Relaxed crystal structures

Ag2TeSe (Cm), relaxed in r2SCAN+rVV10:
{"group": "Cm", "cell": {"a": 8.129, "b": 4.551, "c": 5.925, "beta": 105.25}, "sites": [["Ag", "2a", 0, 0, 0], ["Ag", "2a", 0.1098, 0, 0.5674], ["Te", "2a", 0.343, 0, 0.0748], ["Se", "2a", 0.4321, 0, 0.5435]]}

HoAgBi2 (P4/nmm), relaxed in r2SCAN+rVV10:
{"group": "P4/nmm", "origin": 2, "cell": {"a": 4.445, "c": 10.343}, "sites": [["Ho", "2c", 0.25, 0.25, 0.2553], ["Ag", "2a", 0.75, 0.25, 0], ["Bi", "2b", 0.75, 0.25, 0.5], ["Bi", "2c", 0.25, 0.25, 0.8113]]}

PrAgAs2 (Pnma), relaxed in r2SCAN+rVV10:
{"group": "Pnma", "cell": {"a": 21.314, "b": 4.033, "c": 4.085}, "sites": [["Pr", "4c", 0.1155, 0.25, 0.2225], ["Ag", "4c", 0.2502, 0.25, 0.721], ["As", "4c", 0.0019, 0.25, 0.6976], ["As", "4c", 0.3372, 0.25, 0.2218]]}

Mg2IrAg (P4/mmm), relaxed in r2SCAN+rVV10:
{"group": "P4/mmm", "cell": {"a": 3.16, "c": 6.437}, "sites": [["Mg", "2g", 0, 0, 0.2258], ["Ir", "1c", 0.5, 0.5, 0], ["Ag", "1d", 0.5, 0.5, 0.5]]}

TbAgAs2 (Pnma), relaxed in r2SCAN+rVV10:
{"group": "Pnma", "cell": {"a": 20.847, "b": 3.946, "c": 3.955}, "sites": [["Tb", "4c", 0.1136, 0.25, 0.232], ["Ag", "4c", 0.25, 0.25, 0.7307], ["As", "4c", 0.0012, 0.25, 0.7105], ["As", "4c", 0.3427, 0.25, 0.2316]]}

CeAgAs2 (P4/nmm), relaxed in r2SCAN+rVV10:
{"group": "P4/nmm", "origin": 2, "cell": {"a": 4.038, "c": 10.461}, "sites": [["Ce", "2c", 0.25, 0.25, 0.2744], ["Ag", "2a", 0.75, 0.25, 0], ["As", "2b", 0.75, 0.25, 0.5], ["As", "2c", 0.25, 0.25, 0.8206]]}

DyAgSb2 (P4/nmm), relaxed in r2SCAN+rVV10:
{"group": "P4/nmm", "origin": 2, "cell": {"a": 4.269, "c": 10.514}, "sites": [["Dy", "2c", 0.25, 0.25, 0.2663], ["Ag", "2a", 0.75, 0.25, 0], ["Sb", "2b", 0.75, 0.25, 0.5], ["Sb", "2c", 0.25, 0.25, 0.8178]]}

PmAgBi2 (P4/nmm), relaxed in r2SCAN+rVV10:
{"group": "P4/nmm", "origin": 2, "cell": {"a": 4.5, "c": 10.557}, "sites": [["Pm", "2c", 0.25, 0.25, 0.2546], ["Ag", "2a", 0.75, 0.25, 0], ["Bi", "2b", 0.75, 0.25, 0.5], ["Bi", "2c", 0.25, 0.25, 0.8188]]}

PmAgSb2 (P4/nmm), relaxed in r2SCAN+rVV10:
{"group": "P4/nmm", "origin": 2, "cell": {"a": 4.326, "c": 10.71}, "sites": [["Pm", "2c", 0.25, 0.25, 0.2646], ["Ag", "2a", 0.75, 0.25, 0], ["Sb", "2b", 0.75, 0.25, 0.5], ["Sb", "2c", 0.25, 0.25, 0.825]]}

Mg2RhAg (P4/mmm), relaxed in r2SCAN+rVV10:
{"group": "P4/mmm", "cell": {"a": 3.177, "c": 6.369}, "sites": [["Mg", "2g", 0, 0, 0.2264], ["Rh", "1c", 0.5, 0.5, 0], ["Ag", "1d", 0.5, 0.5, 0.5]]}

Tm3PtAg2 (P-3m1), relaxed in r2SCAN+rVV10:
{"group": "P-3m1", "cell": {"a": 4.917, "c": 6.058}, "sites": [["Tm", "1a", 0, 0, 0], ["Tm", "2d", "1/3", "2/3", 0.3496], ["Pt", "1b", 0, 0, 0.5], ["Ag", "2d", "1/3", "2/3", 0.8529]]}

Sc2TcAg (P4/mmm), relaxed in r2SCAN+rVV10:
{"group": "P4/mmm", "cell": {"a": 3.296, "c": 6.669}, "sites": [["Sc", "2g", 0, 0, 0.2243], ["Tc", "1c", 0.5, 0.5, 0], ["Ag", "1d", 0.5, 0.5, 0.5]]}
